Relaxed structures: I4/mmm Rb2CaH4(001) on P21 Te2O5(001)

5 cells of Rb2CaH4(001) on 4 of Te2O5(001), with [010] along [010]; the film is strained by +5.0% and −3.6% in the plane and +0.0% along its normal. The learned potential PET-MAD placed the film on the substrate, for up to three pairs of terminations. DFT then relaxed up to 6 Å on each side of the interface, with the rest of the substrate held and the rest of the film rigid, and the same atoms of each slab alone.

The interface (15 Ca, 60 H, 120 O, 30 Rb and 48 Te atoms), relaxed in r2SCAN+rVV10:
273
Lattice="4.6808 0 0 0 21.4825 0 0 0 60.48" pbc="T T F"
O 1.762 0.84 7.874
O 1.762 6.211 7.874
O 1.762 11.581 7.874
O 1.762 16.952 7.874
Te 0.272 1.297 8.76
Te 0.272 6.667 8.76
Te 0.272 12.038 8.76
Te 0.272 17.409 8.76
O 0.951 2.681 9.987
O 0.951 8.052 9.987
O 0.951 13.422 9.987
O 0.951 18.793 9.987
O 0.422 5.297 10.141
O 0.422 10.668 10.141
O 0.422 16.038 10.141
O 0.422 21.409 10.141
O 2.999 1.237 10.959
O 3.069 3.908 10.996
O 2.999 6.608 10.959
O 3.069 9.278 10.996
O 2.999 11.978 10.959
O 3.069 14.649 10.996
O 2.999 17.349 10.959
O 3.069 20.02 10.996
Te 1.829 2.623 11.671
Te 1.829 7.994 11.671
Te 1.829 13.364 11.671
Te 1.829 18.735 11.671
Te 4.152 5.284 11.82
Te 4.152 10.654 11.82
Te 4.152 16.025 11.82
Te 4.152 21.395 11.82
O 0.676 1.296 12.516
O 0.733 3.983 12.491
O 0.676 6.667 12.516
O 0.733 9.354 12.491
O 0.676 12.037 12.516
O 0.733 14.724 12.491
O 0.676 17.408 12.516
O 0.733 20.095 12.491
O 2.795 2.541 13.331
O 2.795 7.911 13.331
O 2.795 13.282 13.331
O 2.795 18.653 13.331
O 3.325 5.239 13.513
O 3.325 10.61 13.513
O 3.325 15.981 13.513
O 3.325 21.351 13.513
Te 2.35 1.25 14.692
Te 2.35 6.62 14.692
Te 2.35 11.991 14.692
Te 2.35 17.362 14.692
O 3.993 1.565 15.528
O 3.993 6.936 15.528
O 3.993 12.306 15.528
O 3.993 17.677 15.528
O 1.652 2.97 15.626
O 1.652 8.341 15.626
O 1.652 13.712 15.626
O 1.652 19.082 15.626
Te 0.009 3.286 16.462
Te 0.009 8.656 16.462
Te 0.009 14.027 16.462
Te 0.009 19.398 16.462
O 0.985 4.667 17.642
O 0.985 10.037 17.642
O 0.985 15.408 17.642
O 0.985 20.779 17.642
O 0.438 2.013 17.825
O 0.438 7.383 17.825
O 0.438 12.754 17.825
O 0.438 18.124 17.825
O 3.064 3.296 18.625
O 3.064 8.667 18.625
O 3.064 14.037 18.625
O 3.064 19.408 18.625
O 3.051 0.617 18.663
O 3.051 5.987 18.663
O 3.051 11.358 18.663
O 3.051 16.729 18.663
Te 1.836 4.66 19.294
Te 1.836 10.031 19.294
Te 1.836 15.402 19.294
Te 1.836 20.772 19.294
Te 4.176 1.944 19.487
Te 4.176 7.314 19.487
Te 4.176 12.685 19.487
Te 4.176 18.056 19.487
O 0.71 0.617 20.118
O 0.71 5.987 20.118
O 0.71 11.358 20.118
O 0.71 16.729 20.118
O 0.724 3.308 20.156
O 0.724 8.679 20.156
O 0.724 14.049 20.156
O 0.724 19.42 20.156
O 2.779 4.591 20.957
O 2.779 9.962 20.957
O 2.779 15.333 20.957
O 2.779 20.703 20.957
O 3.325 1.937 21.14
O 3.325 7.308 21.14
O 3.325 12.679 21.14
O 3.325 18.049 21.14
Te 2.35 3.318 22.319
Te 2.35 8.689 22.319
Te 2.35 14.06 22.319
Te 2.35 19.43 22.319
O 3.993 3.634 23.156
O 3.993 9.004 23.156
O 3.993 14.375 23.156
O 3.993 19.745 23.156
O 1.652 5.039 23.253
O 1.652 10.41 23.253
O 1.652 15.78 23.253
O 1.652 21.151 23.253
Te 0.009 5.354 24.089
Te 0.009 10.725 24.089
Te 0.009 16.096 24.089
Te 0.009 21.466 24.089
O 0.933 1.349 25.331
O 0.949 6.757 25.275
O 0.961 12.09 25.311
O 0.953 17.445 25.286
O 0.435 9.444 25.446
O 0.424 14.786 25.435
O 0.401 20.168 25.444
O 0.389 4.08 25.476
O 3.022 5.375 26.223
O 3.019 0.008 26.291
O 3.016 8.062 26.274
O 3.037 10.726 26.314
O 3.012 13.405 26.32
O 3.027 16.08 26.279
O 3.008 18.769 26.255
O 2.974 2.679 26.359
Te 1.807 6.702 26.934
Te 1.774 1.329 27.013
Te 1.793 12.078 26.982
Te 1.796 17.467 26.954
Te 4.103 4.033 27.149
Te 4.165 9.351 27.097
Te 4.164 14.741 27.091
Te 4.13 20.11 27.106
O 0.625 2.684 27.796
O 0.682 5.4 27.797
O 0.7 8.062 27.771
O 0.671 10.717 27.817
O 0.655 13.408 27.785
O 0.686 16.078 27.799
O 0.649 18.764 27.754
O 0.644 21.464 27.813
O 2.822 6.754 28.561
O 2.747 17.436 28.619
O 2.7 12.068 28.686
O 3.189 20.071 28.692
O 2.611 1.344 28.778
O 3.251 4.113 28.787
O 3.29 9.302 28.783
O 3.249 14.669 28.758
Te 2.546 10.634 29.983
Te 2.66 16.065 29.968
Te 2.601 21.405 30.136
Te 2.416 5.76 30.164
O 4.334 0.191 30.643
Rb 0.163 2.884 30.595
O 4.265 16.481 30.657
H 1.934 7.333 30.805
O 4.116 11.036 30.78
O 4.006 5.818 31.088
H 2.207 1.307 31.433
Rb 4.521 8.494 32.318
H 2.068 10.347 32.601
Rb 0.124 12.879 32.605
H 2.417 14.826 32.694
H 2.533 19.094 32.851
Rb 0.269 20.846 33.013
Rb 0.216 16.988 33.093
H 2.41 8.21 34.637
H 0.102 1.765 34.895
Ca 2.339 10.406 34.864
H 2.389 12.565 34.918
Ca 2.443 1.877 35.015
H 2.406 3.984 34.976
Ca 2.435 6.106 35.022
H 0.001 10.381 34.98
Ca 2.443 14.719 34.989
H 0.1 14.752 35.037
H 2.483 21.22 34.987
H 0.09 6.163 35.057
H 2.483 16.882 35.105
Ca 2.486 19.026 35.082
H 0.139 19.042 35.191
Rb 0.086 3.985 37.145
Rb 0.086 8.282 37.145
Rb 0.086 12.579 37.145
Rb 0.086 16.875 37.145
Rb 0.086 21.172 37.145
H 2.426 1.837 37.269
H 2.426 6.134 37.269
H 2.426 10.43 37.269
H 2.426 14.727 37.269
H 2.426 19.023 37.269
H 0.086 3.985 40.022
H 0.086 8.282 40.022
H 0.086 12.579 40.022
H 0.086 16.875 40.022
H 0.086 21.172 40.022
Rb 2.426 1.837 40.145
Rb 2.426 6.134 40.145
Rb 2.426 10.43 40.145
Rb 2.426 14.727 40.145
Rb 2.426 19.023 40.145
H 0.086 1.837 42.324
Ca 0.086 3.985 42.324
H 2.426 3.985 42.324
H 0.086 6.134 42.324
Ca 0.086 8.282 42.324
H 2.426 8.282 42.324
H 0.086 10.43 42.324
Ca 0.086 12.579 42.324
H 2.426 12.579 42.324
H 0.086 14.727 42.324
Ca 0.086 16.875 42.324
H 2.426 16.875 42.324
H 0.086 19.023 42.324
Ca 0.086 21.172 42.324
H 2.426 21.172 42.324
Rb 2.426 1.837 44.502
Rb 2.426 6.134 44.502
Rb 2.426 10.43 44.502
Rb 2.426 14.727 44.502
Rb 2.426 19.023 44.502
H 0.086 3.985 44.626
H 0.086 8.282 44.626
H 0.086 12.579 44.626
H 0.086 16.875 44.626
H 0.086 21.172 44.626
H 2.426 1.837 47.379
H 2.426 6.134 47.379
H 2.426 10.43 47.379
H 2.426 14.727 47.379
H 2.426 19.023 47.379
Rb 0.086 3.985 47.502
Rb 0.086 8.282 47.502
Rb 0.086 12.579 47.502
Rb 0.086 16.875 47.502
Rb 0.086 21.172 47.502
H 2.414 3.99 49.633
H 2.414 8.287 49.633
H 2.414 12.583 49.633
H 2.414 16.88 49.633
H 2.414 21.176 49.633
H 0.083 1.84 49.672
Ca 2.428 1.84 49.678
H 0.083 6.136 49.672
Ca 2.428 6.136 49.678
H 0.083 10.433 49.672
Ca 2.428 10.433 49.678
H 0.083 14.729 49.672
Ca 2.428 14.729 49.678
H 0.083 19.026 49.672
Ca 2.428 19.026 49.678
Rb 0.088 3.981 51.865
Rb 0.088 8.277 51.865
Rb 0.088 12.574 51.865
Rb 0.088 16.87 51.865
Rb 0.088 21.167 51.865
H 2.432 1.831 51.964
H 2.432 6.127 51.964
H 2.432 10.424 51.964
H 2.432 14.72 51.964
H 2.432 19.017 51.964

The strained slab of I4/mmm Rb2CaH4(001) alone (15 Ca, 60 H and 30 Rb atoms), relaxed in r2SCAN+rVV10:
105
Lattice="4.6808 0 0 0 21.4825 0 0 0 33.6" pbc="T T F"
H 2.091 1.895 7.159
H 2.091 6.196 7.16
H 2.091 10.485 7.159
H 2.091 14.786 7.159
H 2.091 19.082 7.159
Rb 4.438 4.046 7.271
Rb 4.434 8.344 7.268
Rb 4.432 12.642 7.272
Rb 4.446 16.939 7.269
Rb 4.445 21.233 7.27
H 4.432 1.898 9.441
H 4.432 6.194 9.442
H 4.432 10.493 9.441
H 4.432 14.789 9.442
H 4.432 19.085 9.441
Ca 2.092 1.899 9.452
H 2.091 4.047 9.463
Ca 2.092 6.196 9.453
H 2.095 8.344 9.474
Ca 2.092 10.492 9.452
H 2.093 12.64 9.464
Ca 2.092 14.789 9.452
H 2.086 16.937 9.467
Ca 2.092 19.085 9.452
H 2.086 21.233 9.467
Rb 4.433 4.047 11.623
Rb 4.433 8.344 11.623
Rb 4.433 12.64 11.623
Rb 4.433 16.937 11.623
Rb 4.433 21.233 11.623
H 2.092 1.899 11.746
H 2.092 6.196 11.746
H 2.092 10.492 11.746
H 2.092 14.788 11.746
H 2.092 19.085 11.746
H 4.433 4.047 14.499
H 4.433 8.344 14.499
H 4.433 12.64 14.499
H 4.433 16.937 14.499
H 4.433 21.233 14.499
Rb 2.092 1.899 14.622
Rb 2.092 6.196 14.622
Rb 2.092 10.492 14.622
Rb 2.092 14.788 14.622
Rb 2.092 19.085 14.622
H 4.433 1.899 16.801
H 2.092 4.047 16.801
Ca 4.433 4.047 16.801
H 4.433 6.196 16.801
H 2.092 8.344 16.801
Ca 4.433 8.344 16.801
H 4.433 10.492 16.801
H 2.092 12.64 16.801
Ca 4.433 12.64 16.801
H 4.433 14.788 16.801
H 2.092 16.937 16.801
Ca 4.433 16.937 16.801
H 4.433 19.085 16.801
H 2.092 21.233 16.801
Ca 4.433 21.233 16.801
Rb 2.092 1.899 18.98
Rb 2.092 6.196 18.98
Rb 2.092 10.492 18.98
Rb 2.092 14.788 18.98
Rb 2.092 19.085 18.98
H 4.433 4.047 19.103
H 4.433 8.344 19.103
H 4.433 12.64 19.103
H 4.433 16.937 19.103
H 4.433 21.233 19.103
H 2.092 1.899 21.856
H 2.092 6.196 21.856
H 2.092 10.492 21.856
H 2.092 14.788 21.856
H 2.092 19.085 21.856
Rb 4.433 4.047 21.979
Rb 4.433 8.344 21.979
Rb 4.433 12.64 21.979
Rb 4.433 16.937 21.979
Rb 4.433 21.233 21.979
H 4.43 1.901 24.149
H 2.08 4.052 24.11
H 4.43 6.198 24.149
H 2.08 8.348 24.11
H 4.43 10.494 24.149
H 2.08 12.645 24.11
H 4.43 14.791 24.149
H 2.08 16.941 24.11
H 4.43 19.087 24.149
H 2.08 21.238 24.11
Ca 2.094 1.901 24.155
Ca 2.094 6.198 24.155
Ca 2.094 10.494 24.155
Ca 2.094 14.791 24.155
Ca 2.094 19.087 24.155
Rb 4.434 4.043 26.342
Rb 4.434 8.339 26.342
Rb 4.434 12.636 26.342
Rb 4.434 16.932 26.342
Rb 4.434 21.229 26.342
H 2.098 1.892 26.441
H 2.098 6.189 26.441
H 2.098 10.485 26.441
H 2.098 14.782 26.441
H 2.098 19.078 26.441
